Relaxed crystal structures

NaGaS2 (I222), relaxed in r2SCAN+rVV10:
{"group": "I222", "cell": {"a": 6.805, "b": 10.428, "c": 5.955}, "sites": [["Na", "4g", 0, 0.3174, 0], ["Ga", "2a", 0, 0, 0], ["Ga", "2c", 0, 0, 0.5], ["S", "8k", 0.1792, 0.1175, 0.2491]]}

CsGaS2 (I222), relaxed in r2SCAN+rVV10:
{"group": "I222", "cell": {"a": 8.197, "b": 12.53, "c": 6.037}, "sites": [["Cs", "4g", 0, 0.3255, 0], ["Ga", "2a", 0, 0, 0], ["Ga", "2c", 0, 0, 0.5], ["S", "8k", 0.1505, 0.0953, 0.2491]]}
